Relaxed crystal structures

ThPd5 (Cmmm), relaxed in r2SCAN:
{"group": "Cmmm", "cell": {"a": 4.204, "b": 11.826, "c": 4.168}, "sites": [["Th", "2a", 0, 0, 0], ["Pd", "2c", 0.5, 0, 0.5], ["Pd", "4i", 0, 0.3317, 0], ["Pd", "4j", 0, 0.1715, 0.5]]}

ThPd5 (C2/m), relaxed in r2SCAN:
{"group": "C2/m", "cell": {"a": 5.043, "b": 8.894, "c": 4.91, "beta": 109.24}, "sites": [["Th", "2a", 0, 0, 0], ["Pd", "4g", 0, 0.3348, 0], ["Pd", "2d", 0, 0.5, 0.5], ["Pd", "4h", 0, 0.176, 0.5]]}

HfPd5 (P-62m), relaxed in r2SCAN:
{"group": "P-62m", "cell": {"a": 4.895, "c": 4.499}, "sites": [["Hf", "1a", 0, 0, 0], ["Pd", "2c", "1/3", "2/3", 0], ["Pd", "3g", 0.3389, 0, 0.5]]}

ThPd5 (P-62m), relaxed in r2SCAN:
{"group": "P-62m", "cell": {"a": 5.15, "c": 4.548}, "sites": [["Th", "1a", 0, 0, 0], ["Pd", "2c", "1/3", "2/3", 0], ["Pd", "3g", 0.374, 0, 0.5]]}

LaPd5 (Cmmm), relaxed in r2SCAN:
{"group": "Cmmm", "cell": {"a": 4.2, "b": 11.96, "c": 4.144}, "sites": [["La", "2a", 0, 0, 0], ["Pd", "2c", 0.5, 0, 0.5], ["Pd", "4i", 0, 0.3272, 0], ["Pd", "4j", 0, 0.1736, 0.5]]}

Pd5Bi (P-62m), relaxed in r2SCAN:
{"group": "P-62m", "cell": {"a": 4.948, "c": 4.636}, "sites": [["Bi", "1a", 0, 0, 0], ["Pd", "2c", "1/3", "2/3", 0], ["Pd", "3g", 0.3446, 0, 0.5]]}

ZrPd5 (Cmmm), relaxed in r2SCAN:
{"group": "Cmmm", "cell": {"a": 4.002, "b": 11.762, "c": 4.001}, "sites": [["Zr", "2a", 0, 0, 0], ["Pd", "2c", 0.5, 0, 0.5], ["Pd", "4i", 0, 0.336, 0], ["Pd", "4j", 0, 0.1671, 0.5]]}
